Relaxed structures: FrRbSb3

In FrRbSb3, one Sb atom in 18 (site 1 of 2) was replaced by Si, P or Sn. All runs used one cell of 30 atoms, in which the atoms and the lattice relaxed.

FrRbSb3 (Fmmm), relaxed in PBEsol (our DFT code):
{"group": "Fmmm", "cell": {"a": 8.927, "b": 11.287, "c": 17.41}, "sites": [["Fr", "8f", 0.25, 0.25, 0.25], ["Rb", "8h", 0, 0.2322, 0], ["Sb", "8i", 0, 0, 0.1543], ["Sb", "16n", 0.222, 0, 0.4202]]}

FrRbSb3 (Fmmm), relaxed in SG4 (VASP) (doubtful: it relaxed to a cell whose proportions differ from the given one's by over 8%):
{"group": "Fmmm", "cell": {"a": 8.781, "b": 11.42, "c": 17.262}, "sites": [["Fr", "8f", 0.25, 0.25, 0.25], ["Rb", "8h", 0, 0.2284, 0], ["Sb", "8i", 0, 0, 0.1549], ["Sb", "16n", 0.215, 0, 0.4194]]}

FrRbSb3 (Fmmm), relaxed in HISS (our DFT code):
{"group": "Fmmm", "cell": {"a": 9.721, "b": 11.181, "c": 17.771}, "sites": [["Fr", "8f", 0.25, 0.25, 0.25], ["Rb", "8h", 0, 0.248, 0], ["Sb", "8i", 0, 0, 0.153], ["Sb", "16n", 0.2467, 0, 0.0773]]}

Si substituting for Sb (site 1 of 2) in FrRbSb3 (Fmmm), 1 in 18, spin-polarized, relaxed in r2SCAN (our DFT code):
{"group": "Fmm2", "cell": {"a": 11.099, "b": 28.849, "c": 17.944}, "sites": [["Fr", "8b", 0.25, 0.25, 0.0867], ["Fr", "16e", 0.2408, 0.0813, 0.5814], ["Rb", "8d", 0.2463, 0, 0.3274], ["Rb", "16e", 0.2494, 0.1651, 0.8361], ["Sb", "4a", 0, 0, 0.1731], ["Sb", "8c", 0, 0.0774, 0.4082], ["Sb", "8c", 0, 0.081, 0.9127], ["Sb", "8c", 0, 0.0824, 0.758], ["Sb", "8c", 0, 0.0841, 0.2506], ["Sb", "8c", 0, 0.1649, 0.9894], ["Sb", "8c", 0, 0.1668, 0.6835], ["Sb", "8c", 0, 0.2494, 0.2601], ["Sb", "8c", 0, 0.2495, 0.9145], ["Si", "4a", 0, 0, 0.4739]]}

Si substituting for Sb (site 1 of 2) in FrRbSb3 (Fmmm), 1 in 18, spin-polarized, relaxed in PBEsol (our DFT code):
{"group": "Fmm2", "cell": {"a": 11.157, "b": 27.143, "c": 17.398}, "sites": [["Fr", "8b", 0.25, 0.25, 0.0896], ["Fr", "16e", 0.2356, 0.0811, 0.5801], ["Rb", "8d", 0.235, 0, 0.3228], ["Rb", "16e", 0.2391, 0.1649, 0.8382], ["Sb", "4a", 0, 0, 0.1636], ["Sb", "8c", 0, 0.0734, 0.9172], ["Sb", "8c", 0, 0.0765, 0.7577], ["Sb", "8c", 0, 0.0828, 0.4048], ["Sb", "8c", 0, 0.0904, 0.2427], ["Sb", "8c", 0, 0.1633, 0.9951], ["Sb", "8c", 0, 0.1675, 0.6835], ["Sb", "8c", 0, 0.243, 0.2615], ["Sb", "8c", 0, 0.2456, 0.4208], ["Si", "4a", 0, 0, 0.4719]]}

Si substituting for Sb (site 1 of 2) in FrRbSb3 (Fmmm), 1 in 18, spin-polarized, relaxed in HSE06 (our DFT code):
{"group": "Fmm2", "cell": {"a": 11.135, "b": 29.232, "c": 17.932}, "sites": [["Fr", "8b", 0.25, 0.25, 0.0869], ["Fr", "16e", 0.2418, 0.0827, 0.5811], ["Rb", "8d", 0.2491, 0, 0.8288], ["Rb", "16e", 0.2496, 0.1658, 0.8357], ["Sb", "4a", 0, 0, 0.1747], ["Sb", "8c", 0, 0.076, 0.4088], ["Sb", "8c", 0, 0.0821, 0.2509], ["Sb", "8c", 0, 0.0834, 0.9124], ["Sb", "8c", 0, 0.0843, 0.7581], ["Sb", "8c", 0, 0.1657, 0.9889], ["Sb", "8c", 0, 0.1672, 0.6833], ["Sb", "8c", 0, 0.2484, 0.9141], ["Sb", "8c", 0, 0.2492, 0.7599], ["Si", "4a", 0, 0, 0.474]]}

Si substituting for Sb (site 1 of 2) in FrRbSb3 (Fmmm), 1 in 18, spin-polarized, relaxed in HISS (our DFT code):
{"group": "Fmm2", "cell": {"a": 11.079, "b": 29.2, "c": 17.848}, "sites": [["Fr", "8b", 0.25, 0.25, 0.087], ["Fr", "16e", 0.2414, 0.0829, 0.5811], ["Rb", "8d", 0.2465, 0, 0.8286], ["Rb", "16e", 0.2477, 0.1656, 0.3358], ["Sb", "4a", 0, 0, 0.1746], ["Sb", "8c", 0, 0.0754, 0.4084], ["Sb", "8c", 0, 0.0815, 0.2507], ["Sb", "8c", 0, 0.0839, 0.9125], ["Sb", "8c", 0, 0.0849, 0.7583], ["Sb", "8c", 0, 0.1657, 0.9888], ["Sb", "8c", 0, 0.1671, 0.6836], ["Sb", "8c", 0, 0.2478, 0.9139], ["Sb", "8c", 0, 0.2487, 0.7603], ["Si", "4a", 0, 0, 0.4735]]}

P substituting for Sb (site 1 of 2) in FrRbSb3 (Fmmm), 1 in 18, relaxed in r2SCAN (our DFT code):
{"group": "Fmm2", "cell": {"a": 11.201, "b": 28.544, "c": 17.799}, "sites": [["Fr", "8b", 0.25, 0.25, 0.0862], ["Fr", "16e", 0.2398, 0.0797, 0.5804], ["P", "4a", 0, 0, 0.4718], ["Rb", "8d", 0.2425, 0, 0.3315], ["Rb", "16e", 0.2452, 0.1657, 0.8351], ["Sb", "4a", 0, 0, 0.1741], ["Sb", "8c", 0, 0.078, 0.4096], ["Sb", "8c", 0, 0.08, 0.9135], ["Sb", "8c", 0, 0.0807, 0.7573], ["Sb", "8c", 0, 0.0845, 0.2532], ["Sb", "8c", 0, 0.1651, 0.99], ["Sb", "8c", 0, 0.1661, 0.682], ["Sb", "8c", 0, 0.2489, 0.2584], ["Sb", "8c", 0, 0.2494, 0.4144]]}

P substituting for Sb (site 1 of 2) in FrRbSb3 (Fmmm), 1 in 18, relaxed in PBEsol (our DFT code):
{"group": "Fmm2", "cell": {"a": 11.239, "b": 26.69, "c": 17.284}, "sites": [["Fr", "8b", 0.25, 0.25, 0.0893], ["Fr", "16e", 0.2345, 0.0801, 0.5784], ["P", "4a", 0, 0, 0.4687], ["Rb", "8d", 0.231, 0, 0.3275], ["Rb", "16e", 0.234, 0.1655, 0.8374], ["Sb", "4a", 0, 0, 0.1659], ["Sb", "8c", 0, 0.0715, 0.9179], ["Sb", "8c", 0, 0.0735, 0.7571], ["Sb", "8c", 0, 0.0844, 0.4062], ["Sb", "8c", 0, 0.0917, 0.2453], ["Sb", "8c", 0, 0.1641, 0.9946], ["Sb", "8c", 0, 0.1667, 0.6832], ["Sb", "8c", 0, 0.2411, 0.2598], ["Sb", "8c", 0, 0.2427, 0.4202]]}

P substituting for Sb (site 1 of 2) in FrRbSb3 (Fmmm), 1 in 18, relaxed in SG4 (VASP) (doubtful: it relaxed to a cell whose proportions differ from the given one's by over 8%):
{"group": "Fmm2", "cell": {"a": 11.367, "b": 26.187, "c": 17.073}, "sites": [["Fr", "8b", 0.25, 0.25, 0.0927], ["Fr", "16e", 0.2295, 0.0807, 0.5766], ["P", "4a", 0, 0, 0.4636], ["Rb", "8d", 0.2268, 0, 0.3231], ["Rb", "16e", 0.2298, 0.1655, 0.8397], ["Sb", "4a", 0, 0, 0.1574], ["Sb", "8c", 0, 0.0685, 0.9217], ["Sb", "8c", 0, 0.0715, 0.7585], ["Sb", "8c", 0, 0.0864, 0.401], ["Sb", "8c", 0, 0.0944, 0.2376], ["Sb", "8c", 0, 0.1636, 0.999], ["Sb", "8c", 0, 0.1675, 0.6855], ["Sb", "8c", 0, 0.238, 0.2625], ["Sb", "8c", 0, 0.2402, 0.4252]]}

P substituting for Sb (site 1 of 2) in FrRbSb3 (Fmmm), 1 in 18, relaxed in HSE06 (our DFT code):
{"group": "Fmm2", "cell": {"a": 11.191, "b": 28.953, "c": 17.81}, "sites": [["Fr", "8b", 0.25, 0.25, 0.0853], ["Fr", "16e", 0.2423, 0.0801, 0.5812], ["P", "4a", 0, 0, 0.4732], ["Rb", "8d", 0.2443, 0, 0.3322], ["Rb", "16e", 0.2469, 0.1657, 0.8344], ["Sb", "4a", 0, 0, 0.176], ["Sb", "8c", 0, 0.0762, 0.411], ["Sb", "8c", 0, 0.0821, 0.9123], ["Sb", "8c", 0, 0.0825, 0.757], ["Sb", "8c", 0, 0.0826, 0.2554], ["Sb", "8c", 0, 0.1654, 0.9888], ["Sb", "8c", 0, 0.166, 0.6815], ["Sb", "8c", 0, 0.2489, 0.9129], ["Sb", "8c", 0, 0.2493, 0.7578]]}

P substituting for Sb (site 1 of 2) in FrRbSb3 (Fmmm), 1 in 18, relaxed in HISS (our DFT code):
{"group": "Fmm2", "cell": {"a": 11.133, "b": 28.908, "c": 17.72}, "sites": [["Fr", "8b", 0.25, 0.25, 0.0857], ["Fr", "16e", 0.2416, 0.0799, 0.581], ["P", "4a", 0, 0, 0.4724], ["Rb", "8d", 0.2465, 0, 0.332], ["Rb", "16e", 0.2493, 0.1656, 0.8345], ["Sb", "4a", 0, 0, 0.1757], ["Sb", "8c", 0, 0.0757, 0.4102], ["Sb", "8c", 0, 0.082, 0.2552], ["Sb", "8c", 0, 0.0824, 0.9123], ["Sb", "8c", 0, 0.083, 0.7574], ["Sb", "8c", 0, 0.1652, 0.9888], ["Sb", "8c", 0, 0.166, 0.6818], ["Sb", "8c", 0, 0.2482, 0.9131], ["Sb", "8c", 0, 0.2487, 0.7583]]}

Sn substituting for Sb (site 1 of 2) in FrRbSb3 (Fmmm), 1 in 18, spin-polarized, relaxed in r2SCAN (our DFT code) (doubtful):
{"group": "Fmm2", "cell": {"a": 11.128, "b": 29.082, "c": 17.987}, "sites": [["Fr", "8b", 0.25, 0.25, 0.0852], ["Fr", "16e", 0.2476, 0.0843, 0.5832], ["Rb", "8d", 0.2468, 0, 0.3286], ["Rb", "16e", 0.2485, 0.1661, 0.835], ["Sb", "4a", 0, 0, 0.1765], ["Sb", "8c", 0, 0.0825, 0.9114], ["Sb", "8c", 0, 0.083, 0.4079], ["Sb", "8c", 0, 0.0834, 0.7571], ["Sb", "8c", 0, 0.0842, 0.2519], ["Sb", "8c", 0, 0.1662, 0.9871], ["Sb", "8c", 0, 0.1673, 0.6824], ["Sb", "8c", 0, 0.2494, 0.2584], ["Sb", "8c", 0, 0.25, 0.4127], ["Sn", "4a", 0, 0, 0.4855]]}

Sn substituting for Sb (site 1 of 2) in FrRbSb3 (Fmmm), 1 in 18, spin-polarized, relaxed in PBEsol (our DFT code) (doubtful: it relaxed to a cell whose proportions differ from the given one's by over 8%):
{"group": "Fmm2", "cell": {"a": 11.209, "b": 27.112, "c": 17.514}, "sites": [["Fr", "8b", 0.25, 0.25, 0.0846], ["Fr", "16e", 0.2492, 0.0838, 0.5844], ["Rb", "8d", 0.2338, 0, 0.3275], ["Rb", "16e", 0.2368, 0.1658, 0.835], ["Sb", "4a", 0, 0, 0.1739], ["Sb", "8c", 0, 0.0748, 0.9131], ["Sb", "8c", 0, 0.0763, 0.7547], ["Sb", "8c", 0, 0.0897, 0.4099], ["Sb", "8c", 0, 0.0916, 0.25], ["Sb", "8c", 0, 0.1655, 0.9888], ["Sb", "8c", 0, 0.1674, 0.6804], ["Sb", "8c", 0, 0.2422, 0.2564], ["Sb", "8c", 0, 0.2433, 0.4149], ["Sn", "4a", 0, 0, 0.4881]]}

Sn substituting for Sb (site 1 of 2) in FrRbSb3 (Fmmm), 1 in 18, spin-polarized, relaxed in HSE06 (our DFT code):
{"group": "Fmm2", "cell": {"a": 11.177, "b": 29.463, "c": 17.983}, "sites": [["Fr", "8b", 0.25, 0.25, 0.0851], ["Fr", "16e", 0.2474, 0.0853, 0.5828], ["Rb", "8d", 0.2485, 0, 0.8296], ["Rb", "16e", 0.2488, 0.1664, 0.8349], ["Sb", "4a", 0, 0, 0.1782], ["Sb", "8c", 0, 0.0814, 0.4083], ["Sb", "8c", 0, 0.082, 0.2517], ["Sb", "8c", 0, 0.0845, 0.9113], ["Sb", "8c", 0, 0.0852, 0.7573], ["Sb", "8c", 0, 0.1664, 0.9869], ["Sb", "8c", 0, 0.1674, 0.6825], ["Sb", "8c", 0, 0.2485, 0.9122], ["Sb", "8c", 0, 0.249, 0.7584], ["Sn", "4a", 0, 0, 0.4848]]}

Sn substituting for Sb (site 1 of 2) in FrRbSb3 (Fmmm), 1 in 18, spin-polarized, relaxed in HISS (our DFT code):
{"group": "Fmm2", "cell": {"a": 11.116, "b": 29.452, "c": 17.893}, "sites": [["Fr", "8b", 0.25, 0.25, 0.085], ["Fr", "16e", 0.2478, 0.0857, 0.583], ["Rb", "8d", 0.245, 0, 0.8292], ["Rb", "16e", 0.2484, 0.1664, 0.335], ["Sb", "4a", 0, 0, 0.1781], ["Sb", "8c", 0, 0.0807, 0.4083], ["Sb", "8c", 0, 0.0814, 0.2519], ["Sb", "8c", 0, 0.0853, 0.9111], ["Sb", "8c", 0, 0.086, 0.7573], ["Sb", "8c", 0, 0.1665, 0.9865], ["Sb", "8c", 0, 0.1674, 0.6827], ["Sb", "8c", 0, 0.2478, 0.912], ["Sb", "8c", 0, 0.2483, 0.7586], ["Sn", "4a", 0, 0, 0.4848]]}
